Relaxed structures: In0.125Ga0.875As0.8125P0.1875/In0.375Ga0.625As0.125P0.875 on GaAs(001)

Each layer is strained to the substrate's lattice, and an alloy is one quasirandom cell.

A superlattice of the two layers (As23Ga35In13P25), relaxed in r2SCAN:
96
Lattice="7.9917 0 0 0 7.9917 0 0 0 33.8621" pbc="T T T"
Ga 0.038 4.023 0.705
Ga 3.963 4.008 0.713
In 0.079 7.976 0.704
Ga 3.919 7.983 0.736
As 5.994 4.098 2.066
As 5.906 7.893 2.111
As 2.005 4.001 2.172
P 2.093 7.989 2.232
Ga 2.026 1.965 3.55
In 5.991 2.005 3.57
Ga 2.059 6.027 3.578
Ga 5.935 5.994 3.603
As 0.11 1.981 5.043
As 0.012 6.01 4.955
P 3.986 5.999 4.982
As 3.905 1.992 5.067
Ga 3.979 4.057 6.349
Ga 0.03 4.016 6.38
Ga 3.943 7.931 6.398
Ga 0.062 7.97 6.428
As 2.021 4.017 7.78
As 5.981 4.003 7.752
P 2.008 7.97 7.788
As 5.992 7.983 7.767
Ga 2.018 1.959 9.129
Ga 2.011 6.033 9.139
Ga 5.975 1.998 9.171
Ga 5.982 5.993 9.178
As 0.013 2.053 10.537
As 0.023 5.943 10.517
As 3.982 1.973 10.599
As 3.971 6.016 10.577
Ga 0.033 4.019 11.976
Ga 3.973 4.008 11.96
Ga 3.943 7.974 12.043
In 0.052 7.974 12.106
As 5.987 4.089 13.334
As 2.016 4.002 13.419
As 5.866 7.889 13.5
P 2.13 7.98 13.551
Ga 2.057 1.986 14.83
In 5.961 2.044 14.908
Ga 5.901 5.937 14.93
Ga 2.079 5.997 14.873
As 0.014 5.993 16.197
As 0.135 1.985 16.283
P 3.964 5.886 16.329
As 3.879 2.098 16.417
Ga 3.911 4.054 17.839
In 3.94 7.931 17.843
In 0.077 4.014 17.861
In 0.065 7.964 17.877
As 5.885 3.997 19.277
As 5.988 0.009 19.417
P 2.109 4.021 19.356
P 2.013 7.985 19.466
Ga 2.042 2.036 20.713
Ga 2.033 5.971 20.708
Ga 5.964 5.957 20.725
Ga 5.952 2.045 20.761
P 0.004 5.893 21.949
P 0.009 2.112 22.001
P 3.988 2.002 22.121
P 3.996 5.991 22.053
Ga 0.003 4.037 23.38
Ga 3.993 4.035 23.395
Ga 3.994 7.95 23.403
In 7.989 7.967 23.393
P 1.997 4.089 24.69
P 5.993 4.085 24.694
P 2.104 7.894 24.798
P 5.883 7.897 24.807
Ga 2.025 5.954 26.142
In 2.032 2.031 26.153
In 5.951 2.032 26.175
Ga 5.955 5.953 26.155
P 0.004 5.985 27.416
P 3.98 5.885 27.535
P 0.005 1.99 27.608
P 3.981 2.105 27.726
In 0.027 4.039 29.04
Ga 3.949 4.04 29.039
In 0.037 7.933 29.038
In 3.96 7.946 29.042
P 2.098 4.018 30.493
As 5.882 4.025 30.524
P 1.998 7.983 30.615
As 5.995 7.975 30.633
Ga 2.029 2.042 31.854
Ga 2.033 5.962 31.855
Ga 5.962 2.035 31.95
Ga 5.954 5.968 31.986
P 0.043 5.888 33.147
P 0.026 2.112 33.172
P 3.966 2 33.274
P 3.943 5.997 33.269
